Relaxed structures: Fm-3m Ar(111) on R-3m Sb2Te3(0001)

4 cells of Ar(111) on 3 of Sb2Te3(0001), with [1-10] along [10-10]; the film is strained by +1.3% and +1.3% in the plane and −1.0% along its normal. The learned potential PET-MAD placed the film on the substrate, for up to three pairs of terminations. DFT then relaxed up to 6 Å on each side of the interface, with the rest of the substrate held and the rest of the film rigid, and the same atoms of each slab alone.

The interface (Ar28Sb18Te27), relaxed in r2SCAN+rVV10:
73
Lattice="0 7.4168 0 -6.4231 -3.7084 0 0 0 64" pbc="T T F"
Te -4.277 0 7.03
Te -6.418 3.709 7.03
Te -2.136 3.709 7.03
Sb -4.278 -2.469 8.721
Sb -6.419 1.239 8.721
Sb -2.137 1.239 8.721
Te -6.421 -1.234 10.694
Te -2.139 -1.234 10.694
Te -4.28 2.474 10.694
Sb -4.282 0 12.661
Sb 0 0 12.661
Sb -2.141 3.708 12.661
Te -4.282 -2.472 14.362
Te -2.141 1.236 14.362
Te 0 4.944 14.362
Te -2.141 -1.236 17.391
Te -4.282 2.472 17.391
Te 0 2.472 17.391
Sb -4.282 0 19.092
Sb 0 0 19.092
Sb -2.141 3.708 19.092
Te -4.282 -2.472 21.066
Te -2.141 1.236 21.066
Te 0 4.944 21.066
Sb -2.141 -1.236 23.04
Sb -4.282 2.472 23.04
Sb 0 2.472 23.04
Te -4.282 0 24.741
Te 0 0 24.741
Te -2.141 3.708 24.741
Te -4.282 -2.472 27.77
Te -2.141 1.236 27.77
Te 0 4.944 27.77
Sb -2.141 -1.236 29.471
Sb -4.282 2.472 29.471
Sb 0 2.472 29.471
Te -4.282 0.003 31.453
Te -2.138 3.706 31.453
Te -0.002 7.414 31.453
Sb -4.284 -2.473 33.435
Sb -2.143 1.235 33.44
Sb -0.001 4.943 33.44
Te -6.417 -1.242 35.129
Te -4.283 2.479 35.13
Te -2.149 6.175 35.129
Ar -4.284 1.106 38.838
Ar -1.173 3.143 38.836
Ar -4.27 4.938 38.762
Ar -0.954 6.854 38.835
Ar -6.376 -2.447 41.835
Ar -3.142 -0.638 41.839
Ar -6.382 1.23 41.835
Ar -3.203 3.077 41.844
Ar -4.223 1.224 44.836
Ar -1.011 3.079 44.836
Ar -4.223 4.933 44.836
Ar -1.011 6.787 44.836
Ar -6.364 -2.484 47.794
Ar -3.152 -0.63 47.794
Ar -6.364 1.224 47.794
Ar -3.152 3.079 47.794
Ar -5.293 -0.63 50.753
Ar -2.082 1.224 50.753
Ar -5.293 3.079 50.753
Ar -2.082 4.933 50.753
Ar -4.241 1.223 53.858
Ar -1.03 3.077 53.858
Ar -4.241 4.932 53.858
Ar -1.03 6.786 53.858
Ar -6.379 -2.482 56.916
Ar -3.168 -0.628 56.916
Ar -6.379 1.226 56.916
Ar -3.168 3.08 56.916

The strained slab of Fm-3m Ar(111) alone (Ar28), relaxed in r2SCAN+rVV10:
28
Lattice="0 7.4168 0 -6.4231 -3.7084 0 0 0 32" pbc="T T F"
Ar -4.266 1.203 6.903
Ar -1.062 3.06 6.917
Ar -4.27 4.908 6.912
Ar -1.05 6.764 6.913
Ar -6.399 -2.51 9.952
Ar -3.193 -0.653 9.952
Ar -6.412 1.208 9.974
Ar -3.2 3.049 9.961
Ar -4.209 1.215 13.017
Ar -0.997 3.069 13.017
Ar -4.209 4.923 13.017
Ar -0.997 6.777 13.017
Ar -6.35 -2.493 15.976
Ar -3.138 -0.639 15.976
Ar -6.35 1.215 15.976
Ar -3.138 3.069 15.976
Ar -5.279 -0.639 18.934
Ar -2.068 1.215 18.934
Ar -5.279 3.069 18.934
Ar -2.068 4.923 18.934
Ar -4.227 1.214 22.04
Ar -1.016 3.068 22.04
Ar -4.227 4.922 22.04
Ar -1.016 6.776 22.04
Ar -6.365 -2.492 25.097
Ar -3.154 -0.637 25.097
Ar -6.365 1.217 25.097
Ar -3.154 3.071 25.097
